Relaxed structures from a DFT study of ZrN (Fm-3m); in tension along [100]

They can include metastable forms, forms that only their symmetry keeps from distorting, and reference structures, such as a clean host or a free molecule. Many lattices were held, and may come from another functional.

The crystal (ZrN), relaxed in r2SCAN with its tensile strain held at 1% and its other strains free:
{"group": "I4/mmm", "cell": {"a": 3.237, "c": 4.632}, "sites": [["N", "2b", 0, 0, 0.5], ["Zr", "2a", 0, 0, 0]]}

The crystal (ZrN), relaxed in r2SCAN with its tensile strain held at 2.5% and its other strains free:
{"group": "I4/mmm", "cell": {"a": 3.229, "c": 4.701}, "sites": [["N", "2b", 0, 0, 0.5], ["Zr", "2a", 0, 0, 0]]}

The crystal (ZrN), relaxed in r2SCAN with its tensile strain held at 5% and its other strains free:
{"group": "I4/mmm", "cell": {"a": 3.217, "c": 4.815}, "sites": [["N", "2b", 0, 0, 0.5], ["Zr", "2a", 0, 0, 0]]}

The crystal (ZrN), relaxed in r2SCAN with its tensile strain held at 7.5% and its other strains free:
{"group": "I4/mmm", "cell": {"a": 3.207, "c": 4.93}, "sites": [["N", "2b", 0, 0, 0.5], ["Zr", "2a", 0, 0, 0]]}

The crystal (ZrN), relaxed in r2SCAN with its tensile strain held at 10% and its other strains free:
{"group": "I4/mmm", "cell": {"a": 3.197, "c": 5.045}, "sites": [["N", "2b", 0, 0, 0.5], ["Zr", "2a", 0, 0, 0]]}

The crystal (ZrN), relaxed in r2SCAN with its tensile strain held at 15% and its other strains free:
{"group": "I4/mmm", "cell": {"a": 3.175, "c": 5.274}, "sites": [["N", "2b", 0, 0, 0.5], ["Zr", "2a", 0, 0, 0]]}

The crystal (ZrN), relaxed in r2SCAN with its tensile strain held at 12.5% and its other strains free:
{"group": "I4/mmm", "cell": {"a": 3.186, "c": 5.159}, "sites": [["N", "2b", 0, 0, 0.5], ["Zr", "2a", 0, 0, 0]]}

The crystal (ZrN), relaxed in PBEsol with its tensile strain held at 1% and its other strains free:
{"group": "I4/mmm", "cell": {"a": 3.214, "c": 4.599}, "sites": [["N", "2b", 0, 0, 0.5], ["Zr", "2a", 0, 0, 0]]}

The crystal (ZrN), relaxed in PBEsol with its tensile strain held at 2.5% and its other strains free:
{"group": "I4/mmm", "cell": {"a": 3.207, "c": 4.667}, "sites": [["N", "2b", 0, 0, 0.5], ["Zr", "2a", 0, 0, 0]]}

The crystal (ZrN), relaxed in PBEsol with its tensile strain held at 5% and its other strains free:
{"group": "I4/mmm", "cell": {"a": 3.196, "c": 4.781}, "sites": [["N", "2b", 0, 0, 0.5], ["Zr", "2a", 0, 0, 0]]}

The crystal (ZrN), relaxed in PBEsol with its tensile strain held at 7.5% and its other strains free:
{"group": "I4/mmm", "cell": {"a": 3.187, "c": 4.895}, "sites": [["N", "2b", 0, 0, 0.5], ["Zr", "2a", 0, 0, 0]]}

The crystal (ZrN), relaxed in PBEsol with its tensile strain held at 10% and its other strains free:
{"group": "I4/mmm", "cell": {"a": 3.177, "c": 5.009}, "sites": [["N", "2b", 0, 0, 0.5], ["Zr", "2a", 0, 0, 0]]}

The crystal (ZrN), relaxed in PBEsol with its tensile strain held at 15% and its other strains free:
{"group": "I4/mmm", "cell": {"a": 3.155, "c": 5.236}, "sites": [["N", "2b", 0, 0, 0.5], ["Zr", "2a", 0, 0, 0]]}

The crystal (ZrN), relaxed in PBEsol with its tensile strain held at 12.5% and its other strains free:
{"group": "I4/mmm", "cell": {"a": 3.166, "c": 5.123}, "sites": [["N", "2b", 0, 0, 0.5], ["Zr", "2a", 0, 0, 0]]}

The crystal (ZrN), relaxed in RPBE with its tensile strain held at 1% and its other strains free:
{"group": "I4/mmm", "cell": {"a": 3.26, "c": 4.665}, "sites": [["N", "2b", 0, 0, 0.5], ["Zr", "2a", 0, 0, 0]]}

The crystal (ZrN), relaxed in RPBE with its tensile strain held at 2.5% and its other strains free:
{"group": "I4/mmm", "cell": {"a": 3.252, "c": 4.734}, "sites": [["N", "2b", 0, 0, 0.5], ["Zr", "2a", 0, 0, 0]]}

The crystal (ZrN), relaxed in RPBE with its tensile strain held at 5% and its other strains free:
{"group": "I4/mmm", "cell": {"a": 3.24, "c": 4.85}, "sites": [["N", "2b", 0, 0, 0.5], ["Zr", "2a", 0, 0, 0]]}

The crystal (ZrN), relaxed in RPBE with its tensile strain held at 7.5% and its other strains free:
{"group": "I4/mmm", "cell": {"a": 3.23, "c": 4.965}, "sites": [["N", "2b", 0, 0, 0.5], ["Zr", "2a", 0, 0, 0]]}

The crystal (ZrN), relaxed in RPBE with its tensile strain held at 10% and its other strains free:
{"group": "I4/mmm", "cell": {"a": 3.219, "c": 5.081}, "sites": [["N", "2b", 0, 0, 0.5], ["Zr", "2a", 0, 0, 0]]}

The crystal (ZrN), relaxed in RPBE with its tensile strain held at 15% and its other strains free:
{"group": "I4/mmm", "cell": {"a": 3.195, "c": 5.312}, "sites": [["N", "2b", 0, 0, 0.5], ["Zr", "2a", 0, 0, 0]]}

The crystal (ZrN), relaxed in RPBE with its tensile strain held at 12.5% and its other strains free:
{"group": "I4/mmm", "cell": {"a": 3.207, "c": 5.196}, "sites": [["N", "2b", 0, 0, 0.5], ["Zr", "2a", 0, 0, 0]]}
